Relaxed structures: Cmcm Hf3AlN(001) on P-3m1 CaMg2Bi2(0001)

8 cells of Hf3AlN(001) on 7 of CaMg2Bi2(0001), with [2-10] along [5-4-10]; the film is strained by −4.2% and −5.0% in the plane and +3.7% along its normal. The learned potential PET-MAD placed the film on the substrate, for up to three pairs of terminations. DFT then relaxed up to 6 Å on each side of the interface, with the rest of the substrate held and the rest of the film rigid, and the same atoms of each slab alone.

The interface (24 Al, 42 Bi, 21 Ca, 72 Hf, 42 Mg and 24 N atoms), relaxed in r2SCAN+rVV10:
225
Lattice="-2.367 12.2996 0 -9.4682 -8.1997 0 0 0 48" pbc="T T F"
Mg -9.469 -2.73 6.667
Mg -4.735 -2.73 6.667
Mg -7.102 1.37 6.667
Mg -2.368 1.37 6.667
Mg -9.469 5.47 6.667
Mg -4.735 5.47 6.667
Mg -2.368 9.57 6.667
Bi -9.467 -5.464 7.286
Bi -7.1 -1.364 7.286
Bi -2.366 -1.364 7.286
Bi -9.467 2.736 7.286
Bi -4.733 2.736 7.286
Bi -7.1 6.836 7.286
Bi -2.366 6.836 7.286
Ca -7.096 -4.098 9.255
Ca -9.463 0.002 9.255
Ca -4.729 0.002 9.255
Ca -11.83 4.101 9.255
Ca -7.096 4.101 9.255
Ca -2.362 4.101 9.255
Ca -4.729 8.201 9.255
Bi -9.468 -2.733 11.114
Bi -4.734 -2.733 11.114
Bi -7.101 1.367 11.114
Bi -2.367 1.367 11.114
Bi -9.468 5.467 11.114
Bi -4.734 5.466 11.114
Bi -2.367 9.566 11.114
Mg -9.468 -5.466 12.107
Mg -7.101 -1.367 12.107
Mg -2.367 -1.367 12.107
Mg -9.468 2.733 12.107
Mg -4.734 2.733 12.107
Mg -7.101 6.833 12.107
Mg -2.367 6.833 12.107
Mg -9.468 -2.733 14.076
Mg -4.734 -2.733 14.076
Mg -7.101 1.367 14.076
Mg -2.367 1.367 14.076
Mg -9.468 5.467 14.076
Mg -4.734 5.466 14.076
Mg -2.367 9.566 14.076
Bi -9.468 -5.466 15.069
Bi -7.101 -1.367 15.069
Bi -2.367 -1.367 15.069
Bi -9.468 2.733 15.069
Bi -4.734 2.733 15.069
Bi -7.101 6.833 15.069
Bi -2.367 6.833 15.069
Ca -7.101 -4.1 16.917
Ca -9.468 0 16.917
Ca -4.734 0 16.917
Ca 0 0 16.917
Ca -7.101 4.1 16.917
Ca -2.367 4.1 16.917
Ca -4.734 8.2 16.917
Bi -9.468 -2.733 18.765
Bi -4.734 -2.733 18.765
Bi -7.101 1.367 18.765
Bi -2.367 1.367 18.765
Bi -9.468 5.467 18.765
Bi -4.734 5.466 18.765
Bi -2.367 9.566 18.765
Mg -9.468 -5.466 19.758
Mg -7.101 -1.367 19.758
Mg -2.367 -1.367 19.758
Mg -9.468 2.733 19.758
Mg -4.734 2.733 19.758
Mg -7.101 6.833 19.758
Mg -2.367 6.833 19.758
Mg -9.468 -2.733 21.727
Mg -4.734 -2.733 21.727
Mg -7.101 1.367 21.727
Mg -2.367 1.367 21.727
Mg -9.468 5.467 21.727
Mg -4.734 5.466 21.727
Mg -2.367 9.566 21.727
Bi -7.085 -1.35 22.745
Bi -2.377 -1.353 22.724
Bi -9.464 2.742 22.71
Bi -4.75 2.717 22.73
Bi -2.387 6.839 22.693
Bi -9.456 -5.455 22.755
Bi -7.101 6.838 22.75
Ca -11.829 4.092 24.419
Ca -9.581 0.03 24.541
Ca -2.437 4.081 24.521
Ca -4.715 8.268 24.523
Ca -7.022 -4.015 24.566
Ca -7.137 4.084 24.571
Ca -4.624 0.023 24.694
Bi -4.705 5.44 26.243
Bi -9.664 -2.656 26.281
Bi -7.18 1.116 26.278
Bi -2.385 9.751 26.468
Mg -9.575 -5.385 26.598
Bi -9.342 5.655 26.646
Bi -4.431 -2.46 26.836
Bi -2.508 1.409 26.944
Mg -7.211 -1.69 27.255
Mg -5.21 2.788 27.436
Mg -8.933 2.874 27.567
Mg -2.424 6.874 27.609
Mg -9.405 -8.138 27.743
Mg -5.379 7.651 27.8
Hf -2.16 -1.787 29.214
Hf -1.785 3.784 29.177
Hf -7.785 5.884 29.336
Hf -8.33 -5.407 29.448
Hf -5.111 -0.787 29.373
Hf -8.02 0.263 29.422
Hf -11.056 1.275 29.354
Hf -4.763 4.924 29.406
N -9.079 2.1 29.633
N -2.79 5.649 29.658
N -5.858 6.727 29.69
N -2.605 11.335 29.694
N -6.417 -4.576 29.779
N -9.357 -3.606 29.81
N -3.194 -0.016 29.825
N -6.08 1.042 29.785
Hf -7.083 2.945 30.135
Hf -4.487 -3.719 30.235
Hf -7.43 -2.708 30.207
Hf -10.347 -1.725 30.187
Hf -1.248 0.887 30.209
Hf -4.147 1.914 30.166
Hf -10.091 3.944 30.27
Hf -3.823 7.551 30.27
Al -5.507 -1.93 32.048
Hf -9.178 1.773 32.043
Al -2.251 2.684 32.027
Al -5.194 3.692 32.049
Al -8.134 4.707 32.037
Hf -5.94 6.364 32.04
Al -4.918 9.354 32.04
Al -8.772 -6.553 32.066
Hf -6.532 -4.942 32.081
Hf -9.495 -3.913 32.087
Al -8.47 -0.907 32.061
Hf -3.279 -0.321 32.066
Hf -6.243 0.726 32.073
Hf -2.962 5.329 32.052
Al -1.893 8.298 32.062
Hf -2.687 10.946 32.051
Hf -4.436 -3.659 33.982
Hf -7.395 -2.635 33.998
Hf -10.352 -1.613 34.018
Hf -1.186 0.949 33.982
Hf -4.139 1.976 33.984
Hf -7.095 3.002 34.006
Hf -10.058 4.028 33.981
Hf -3.844 7.615 33.973
N -6.383 -4.499 34.339
N -9.342 -3.474 34.339
N -3.128 0.113 34.339
N -6.087 1.138 34.339
N -9.046 2.163 34.339
N -2.833 5.75 34.339
N -5.791 6.775 34.339
N -2.537 11.388 34.339
Hf -8.334 -5.345 34.66
Hf -2.12 -1.758 34.66
Hf -5.079 -0.733 34.66
Hf -8.038 0.292 34.66
Hf -10.997 1.317 34.66
Hf -1.824 3.88 34.66
Hf -4.783 4.905 34.66
Hf -7.742 5.929 34.66
Hf -6.257 -4.132 36.623
Hf -9.216 -3.107 36.623
Al -4.015 -2.459 36.613
Al -6.974 -1.434 36.613
Al -9.933 -0.409 36.613
Hf -3.002 0.481 36.623
Hf -5.961 1.506 36.623
Al -0.761 2.154 36.613
Hf -8.92 2.531 36.623
Al -3.719 3.179 36.613
Al -6.678 4.203 36.613
Al -9.637 5.228 36.613
Hf -2.706 6.118 36.623
Hf -5.665 7.143 36.623
Al -3.424 8.816 36.613
Hf -2.411 11.755 36.623
Hf -8.339 -5.361 38.575
Hf -2.126 -1.774 38.575
Hf -5.085 -0.749 38.575
Hf -8.043 0.276 38.575
Hf -11.002 1.301 38.575
Hf -1.83 3.863 38.575
Hf -4.789 4.888 38.575
Hf -7.747 5.913 38.575
N -6.388 -4.508 38.87
N -9.347 -3.483 38.87
N -3.134 0.105 38.87
N -6.092 1.129 38.87
N -9.051 2.154 38.87
N -2.838 5.742 38.87
N -5.796 6.767 38.87
N -2.542 11.379 38.87
Hf -4.438 -3.657 39.242
Hf -7.397 -2.632 39.242
Hf -10.356 -1.607 39.242
Hf -1.184 0.955 39.242
Hf -4.143 1.98 39.242
Hf -7.101 3.005 39.242
Hf -10.06 4.03 39.242
Hf -3.847 7.617 39.242
Hf -6.544 -4.954 41.06
Hf -9.503 -3.929 41.06
Hf -3.289 -0.341 41.06
Hf -6.248 0.684 41.06
Hf -9.207 1.709 41.06
Hf -2.994 5.296 41.06
Hf -5.952 6.321 41.06
Hf -2.698 10.933 41.06
Al -8.797 -6.672 41.366
Al -5.542 -2.059 41.366
Al -8.501 -1.034 41.366
Al -2.288 2.553 41.366
Al -5.246 3.578 41.366
Al -8.205 4.603 41.366
Al -1.992 8.19 41.366
Al -4.951 9.215 41.366

The strained slab of Cmcm Hf3AlN(001) alone (24 Al, 72 Hf and 24 N atoms), relaxed in r2SCAN+rVV10:
120
Lattice="-2.367 12.2996 0 -9.4682 -8.1997 0 0 0 25.6" pbc="T T F"
Hf -8.356 -5.382 6.846
Hf -2.142 -1.794 6.846
Hf -5.101 -0.769 6.846
Hf -8.06 0.256 6.846
Hf -11.019 1.281 6.846
Hf -1.847 3.843 6.845
Hf -4.805 4.868 6.846
Hf -7.764 5.893 6.846
N -6.409 -4.544 7.034
N -9.368 -3.519 7.034
N -3.154 0.068 7.034
N -6.113 1.093 7.034
N -9.072 2.118 7.034
N -2.858 5.705 7.034
N -5.817 6.73 7.034
N -2.562 11.343 7.034
Hf -4.459 -3.698 7.507
Hf -7.418 -2.673 7.507
Hf -10.377 -1.648 7.507
Hf -1.204 0.914 7.507
Hf -4.163 1.939 7.507
Hf -7.122 2.964 7.507
Hf -10.081 3.989 7.507
Hf -3.867 7.576 7.507
Al -8.761 -6.552 9.423
Hf -6.529 -4.891 9.427
Hf -9.488 -3.866 9.427
Al -5.506 -1.94 9.423
Al -8.466 -0.915 9.423
Hf -3.274 -0.278 9.427
Hf -6.233 0.746 9.427
Hf -9.192 1.771 9.427
Al -2.252 2.673 9.423
Al -5.211 3.697 9.424
Al -8.17 4.722 9.423
Hf -2.979 5.359 9.427
Hf -5.937 6.384 9.427
Al -1.956 8.31 9.423
Al -4.915 9.335 9.423
Hf -2.683 10.996 9.427
Hf -4.441 -3.647 11.385
Hf -7.4 -2.622 11.385
Hf -10.359 -1.597 11.385
Hf -1.186 0.965 11.385
Hf -4.145 1.99 11.385
Hf -7.104 3.015 11.385
Hf -10.063 4.04 11.385
Hf -3.849 7.628 11.385
N -6.388 -4.485 11.71
N -9.347 -3.46 11.71
N -3.133 0.128 11.71
N -6.092 1.152 11.71
N -9.051 2.177 11.71
N -2.838 5.765 11.71
N -5.796 6.79 11.71
N -2.542 11.402 11.71
Hf -8.339 -5.331 12.031
Hf -2.125 -1.743 12.031
Hf -5.084 -0.718 12.031
Hf -8.043 0.307 12.031
Hf -11.002 1.332 12.031
Hf -1.829 3.894 12.031
Hf -4.788 4.919 12.031
Hf -7.747 5.944 12.031
Hf -6.262 -4.117 13.994
Hf -9.221 -3.092 13.994
Al -4.02 -2.444 13.984
Al -6.979 -1.419 13.984
Al -9.938 -0.394 13.984
Hf -3.007 0.495 13.994
Hf -5.966 1.52 13.994
Al -0.766 2.168 13.984
Hf -8.925 2.545 13.994
Al -3.724 3.193 13.984
Al -6.683 4.218 13.984
Al -9.642 5.243 13.984
Hf -2.712 6.132 13.994
Hf -5.67 7.157 13.994
Al -3.429 8.83 13.984
Hf -2.416 11.77 13.994
Hf -8.344 -5.347 15.946
Hf -2.131 -1.76 15.946
Hf -5.09 -0.735 15.946
Hf -8.048 0.29 15.946
Hf -11.007 1.315 15.946
Hf -1.835 3.878 15.946
Hf -4.794 4.903 15.946
Hf -7.752 5.928 15.946
N -6.393 -4.493 16.241
N -9.352 -3.468 16.241
N -3.139 0.119 16.241
N -6.097 1.144 16.241
N -9.056 2.169 16.241
N -2.843 5.756 16.241
N -5.801 6.781 16.241
N -2.547 11.394 16.241
Hf -4.444 -3.643 16.613
Hf -7.402 -2.618 16.613
Hf -10.361 -1.593 16.613
Hf -1.189 0.969 16.613
Hf -4.148 1.994 16.613
Hf -7.106 3.019 16.613
Hf -10.065 4.044 16.613
Hf -3.852 7.632 16.613
Hf -6.549 -4.939 18.431
Hf -9.508 -3.914 18.431
Hf -3.295 -0.327 18.431
Hf -6.253 0.698 18.431
Hf -9.212 1.723 18.431
Hf -2.999 5.31 18.431
Hf -5.958 6.335 18.431
Hf -2.703 10.948 18.431
Al -8.802 -6.657 18.737
Al -5.547 -2.045 18.737
Al -8.506 -1.02 18.737
Al -2.293 2.567 18.737
Al -5.252 3.592 18.737
Al -8.21 4.617 18.737
Al -1.997 8.205 18.737
Al -4.956 9.23 18.737

The interface (24 Al, 42 Bi, 21 Ca, 72 Hf, 42 Mg and 24 N atoms), relaxed in r2SCAN+rVV10:
225
Lattice="-2.367 12.2996 0 -9.4682 -8.1997 0 0 0 48" pbc="T T F"
Mg -9.469 -2.73 6.689
Mg -4.735 -2.73 6.689
Mg -7.102 1.37 6.689
Mg -2.368 1.37 6.689
Mg -9.469 5.47 6.689
Mg -4.735 5.47 6.689
Mg -2.368 9.57 6.689
Bi -9.467 -5.464 7.308
Bi -7.1 -1.364 7.308
Bi -2.366 -1.364 7.308
Bi -9.467 2.736 7.308
Bi -4.733 2.736 7.308
Bi -7.1 6.836 7.308
Bi -2.366 6.836 7.308
Ca -7.096 -4.098 9.277
Ca -9.463 0.002 9.277
Ca -4.729 0.002 9.277
Ca -11.83 4.101 9.277
Ca -7.096 4.101 9.277
Ca -2.362 4.101 9.277
Ca -4.729 8.201 9.277
Bi -9.468 -2.733 11.136
Bi -4.734 -2.733 11.136
Bi -7.101 1.367 11.136
Bi -2.367 1.367 11.136
Bi -9.468 5.467 11.136
Bi -4.734 5.466 11.136
Bi -2.367 9.566 11.136
Mg -9.468 -5.466 12.129
Mg -7.101 -1.367 12.129
Mg -2.367 -1.367 12.129
Mg -9.468 2.733 12.129
Mg -4.734 2.733 12.129
Mg -7.101 6.833 12.129
Mg -2.367 6.833 12.129
Mg -9.468 -2.733 14.099
Mg -4.734 -2.733 14.099
Mg -7.101 1.367 14.099
Mg -2.367 1.367 14.099
Mg -9.468 5.467 14.099
Mg -4.734 5.466 14.099
Mg -2.367 9.566 14.099
Bi -9.468 -5.466 15.092
Bi -7.101 -1.367 15.092
Bi -2.367 -1.367 15.092
Bi -9.468 2.733 15.092
Bi -4.734 2.733 15.092
Bi -7.101 6.833 15.092
Bi -2.367 6.833 15.092
Ca -7.101 -4.1 16.939
Ca -9.468 0 16.939
Ca -4.734 0 16.939
Ca 0 0 16.939
Ca -7.101 4.1 16.939
Ca -2.367 4.1 16.939
Ca -4.734 8.2 16.939
Bi -9.468 -2.733 18.787
Bi -4.734 -2.733 18.787
Bi -7.101 1.367 18.787
Bi -2.367 1.367 18.787
Bi -9.468 5.467 18.787
Bi -4.734 5.466 18.787
Bi -2.367 9.566 18.787
Mg -9.468 -5.466 19.78
Mg -7.101 -1.367 19.78
Mg -2.367 -1.367 19.78
Mg -9.468 2.733 19.78
Mg -4.734 2.733 19.78
Mg -7.101 6.833 19.78
Mg -2.367 6.833 19.78
Mg -9.468 -2.733 21.749
Mg -4.734 -2.733 21.749
Mg -7.101 1.367 21.749
Mg -2.367 1.367 21.749
Mg -9.468 5.467 21.749
Mg -4.734 5.466 21.749
Mg -2.367 9.566 21.749
Bi -9.474 -5.476 22.704
Bi -2.363 -1.413 22.716
Bi -4.768 2.753 22.718
Bi -2.345 6.908 22.746
Bi -7.148 -1.391 22.797
Bi -9.43 2.71 22.779
Bi -7.084 6.846 22.812
Ca -7.219 -4.208 24.523
Ca -4.788 -0.093 24.467
Ca -11.762 3.95 24.522
Ca -2.427 4.385 24.534
Ca -7.058 4.116 24.672
Ca -4.638 8.242 24.719
Ca -9.501 0.049 24.837
Bi -2.402 1.505 25.465
Bi -6.854 1.179 26.608
Bi -9.559 -3.133 26.713
Bi -9.271 5.523 26.809
Bi -5.027 5.734 26.803
Bi -2.31 9.848 26.845
Bi -3.926 -2.304 26.96
Mg -9.733 -6.036 27.095
Mg -7.009 -1.604 27.082
Mg -4.427 2.887 27.079
Mg -2.324 6.869 27.384
Mg -9.03 2.595 27.598
Mg -5.942 -4.249 27.803
Mg -2.764 0.3 27.901
Al -6.636 2.948 29.524
Al -6.254 8.515 29.55
Hf -8.125 -5.387 29.631
Al -7.311 -2.531 29.632
Al -9.932 -1.637 29.563
Al -0.727 0.966 29.632
Hf -7.473 5.645 29.626
Hf -4.151 10.352 29.642
Hf -4.952 -0.968 29.662
Hf -7.8 0.202 29.668
Hf -10.814 1.07 29.691
Al -3.978 2.065 29.651
Hf -1.567 3.722 29.651
Al -9.949 4.139 29.669
Hf -4.55 4.8 29.652
Al -3.664 7.658 29.684
Hf -5.997 -4.274 31.451
Hf -2.772 0.322 31.503
Hf -8.692 2.397 31.509
Hf -2.464 5.959 31.587
Hf -9.003 -3.262 31.668
Hf -5.741 1.335 31.659
Hf -11.651 3.377 31.669
Hf -5.439 6.954 31.673
N -7.959 -5.128 31.897
N -4.722 -0.538 31.895
N -7.697 0.511 31.938
N -1.479 4.073 31.919
N -7.398 6.136 31.885
N -4.134 10.741 31.909
N -10.634 1.529 31.951
N -4.415 5.106 31.957
Hf -3.712 -2.399 32.193
Hf -6.681 -1.362 32.24
Hf -0.446 2.222 32.231
Hf -3.421 3.243 32.236
Hf -6.375 4.272 32.241
Hf -9.331 5.313 32.23
Hf -9.628 -0.322 32.274
Hf -3.114 8.883 32.269
Hf -7.843 -4.759 34.201
Al -5.609 -3.105 34.17
Al -8.57 -2.07 34.216
Hf -1.644 -1.178 34.205
Hf -4.591 -0.163 34.196
Hf -7.552 0.883 34.215
Al -2.357 1.504 34.181
Hf -10.509 1.905 34.22
Al -5.316 2.544 34.208
Al -8.285 3.566 34.184
Hf -1.337 4.45 34.212
Al -11.234 4.601 34.206
Hf -4.3 5.491 34.222
Hf -7.263 6.504 34.199
Al -2.067 7.137 34.205
Al -5.031 8.188 34.209
Hf -3.721 -2.414 36.174
Hf -6.68 -1.389 36.174
Hf -9.639 -0.364 36.174
Hf -0.467 2.198 36.174
Hf -3.425 3.223 36.174
Hf -6.384 4.248 36.174
Hf -9.343 5.273 36.174
Hf -3.13 8.86 36.174
N -7.984 -5.156 36.496
N -4.73 -0.543 36.496
N -7.688 0.482 36.496
N -10.647 1.507 36.496
N -1.475 4.069 36.496
N -4.434 5.094 36.496
N -7.393 6.119 36.496
N -4.138 10.731 36.496
Hf -6.033 -4.301 36.793
Hf -8.992 -3.276 36.793
Hf -2.779 0.312 36.793
Hf -5.737 1.337 36.793
Hf -8.696 2.362 36.793
Hf -11.655 3.386 36.793
Hf -2.483 5.949 36.793
Hf -5.442 6.974 36.793
Hf -8.114 -5.531 38.774
Al -7.101 -2.614 38.78
Al -10.06 -1.589 38.78
Hf -4.859 -0.918 38.774
Hf -7.818 0.107 38.774
Al -0.887 0.974 38.78
Hf -10.777 1.132 38.774
Al -3.846 1.999 38.78
Al -6.805 3.023 38.78
Hf -1.604 3.694 38.774
Al -9.764 4.048 38.78
Hf -4.563 4.719 38.774
Hf -7.522 5.744 38.774
Al -3.55 7.636 38.78
Al -6.509 8.661 38.78
Hf -4.267 10.356 38.774
Hf -6.048 -4.349 40.727
Hf -9.007 -3.324 40.727
Hf -2.794 0.264 40.727
Hf -5.753 1.289 40.727
Hf -8.711 2.314 40.727
Hf -11.67 3.339 40.727
Hf -2.498 5.901 40.727
Hf -5.457 6.926 40.727
N -8.004 -5.211 41.197
N -4.75 -0.599 41.197
N -7.708 0.426 41.197
N -10.667 1.451 41.197
N -1.495 4.014 41.197
N -4.454 5.039 41.197
N -7.412 6.064 41.197
N -4.158 10.676 41.197
Hf -3.729 -2.446 41.34
Hf -6.688 -1.421 41.34
Hf -9.647 -0.396 41.34
Hf -0.475 2.167 41.34
Hf -3.434 3.192 41.34
Hf -6.392 4.216 41.34
Hf -9.351 5.242 41.34
Hf -3.138 8.829 41.34

The strained slab of Cmcm Hf3AlN(001) alone (24 Al, 72 Hf and 24 N atoms), relaxed in r2SCAN+rVV10:
120
Lattice="-2.367 12.2996 0 -9.4682 -8.1997 0 0 0 25.6" pbc="T T F"
Al -7.097 -2.59 6.885
Al -10.055 -1.565 6.885
Al -0.883 0.997 6.885
Al -3.842 2.022 6.885
Al -6.8 3.047 6.885
Al -9.759 4.072 6.885
Al -3.546 7.66 6.885
Al -6.504 8.685 6.885
Hf -8.106 -5.506 7.155
Hf -4.852 -0.894 7.155
Hf -7.811 0.131 7.155
Hf -10.769 1.156 7.155
Hf -1.597 3.719 7.155
Hf -4.556 4.744 7.155
Hf -7.515 5.769 7.155
Hf -4.26 10.381 7.155
Hf -6.014 -4.25 8.971
Hf -8.973 -3.225 8.972
Hf -2.76 0.362 8.971
Hf -5.718 1.387 8.972
Hf -8.677 2.412 8.971
Hf -11.636 3.437 8.972
Hf -2.464 5.999 8.971
Hf -5.423 7.024 8.972
N -7.967 -5.103 9.344
N -1.753 -1.516 9.344
N -4.712 -0.491 9.344
N -7.671 0.534 9.344
N -10.63 1.559 9.344
N -1.458 4.122 9.344
N -4.416 5.147 9.344
N -7.375 6.171 9.344
Hf -3.702 -2.359 9.666
Hf -6.661 -1.334 9.666
Hf -9.62 -0.309 9.666
Hf -0.448 2.253 9.666
Hf -3.406 3.279 9.666
Hf -6.365 4.303 9.666
Hf -9.324 5.328 9.666
Hf -3.111 8.916 9.666
Hf -7.837 -4.728 11.608
Al -5.606 -3.072 11.604
Al -8.565 -2.047 11.604
Hf -1.623 -1.141 11.608
Hf -4.582 -0.116 11.608
Hf -7.541 0.909 11.608
Al -2.352 1.54 11.604
Hf -10.5 1.934 11.608
Al -5.31 2.565 11.604
Al -8.269 3.59 11.604
Hf -1.327 4.497 11.608
Al -11.228 4.615 11.604
Hf -4.286 5.522 11.608
Hf -7.245 6.547 11.608
Al -2.056 7.178 11.604
Al -5.014 8.203 11.604
Hf -3.708 -2.376 13.575
Hf -6.667 -1.351 13.575
Hf -9.626 -0.326 13.575
Hf -0.453 2.237 13.575
Hf -3.412 3.262 13.575
Hf -6.371 4.287 13.575
Hf -9.33 5.312 13.575
Hf -3.116 8.899 13.575
N -7.971 -5.117 13.897
N -4.716 -0.505 13.897
N -7.675 0.52 13.897
N -10.634 1.545 13.897
N -1.462 4.107 13.897
N -4.42 5.132 13.897
N -7.379 6.157 13.897
N -4.125 10.77 13.897
Hf -6.02 -4.262 14.194
Hf -8.979 -3.237 14.194
Hf -2.765 0.35 14.194
Hf -5.724 1.375 14.194
Hf -8.683 2.4 14.194
Hf -11.642 3.425 14.194
Hf -2.469 5.987 14.194
Hf -5.428 7.012 14.194
Hf -8.1 -5.492 16.175
Al -7.087 -2.575 16.181
Al -10.046 -1.55 16.181
Hf -4.846 -0.88 16.175
Hf -7.804 0.145 16.175
Al -0.874 1.012 16.181
Hf -10.763 1.17 16.175
Al -3.833 2.037 16.181
Al -6.791 3.062 16.181
Hf -1.591 3.732 16.175
Al -9.75 4.087 16.181
Hf -4.55 4.758 16.175
Hf -7.508 5.782 16.175
Al -3.537 7.674 16.181
Al -6.496 8.699 16.181
Hf -4.254 10.395 16.175
Hf -6.035 -4.31 18.128
Hf -8.994 -3.285 18.128
Hf -2.78 0.302 18.128
Hf -5.739 1.327 18.128
Hf -8.698 2.352 18.128
Hf -11.657 3.377 18.128
Hf -2.484 5.939 18.128
Hf -5.443 6.964 18.128
N -7.991 -5.173 18.598
N -4.736 -0.56 18.598
N -7.695 0.465 18.598
N -10.654 1.49 18.598
N -1.481 4.052 18.598
N -4.44 5.077 18.598
N -7.399 6.102 18.598
N -4.144 10.714 18.598
Hf -3.716 -2.407 18.741
Hf -6.675 -1.382 18.741
Hf -9.634 -0.357 18.741
Hf -0.461 2.205 18.741
Hf -3.42 3.23 18.741
Hf -6.379 4.255 18.741
Hf -9.338 5.28 18.741
Hf -3.124 8.867 18.741
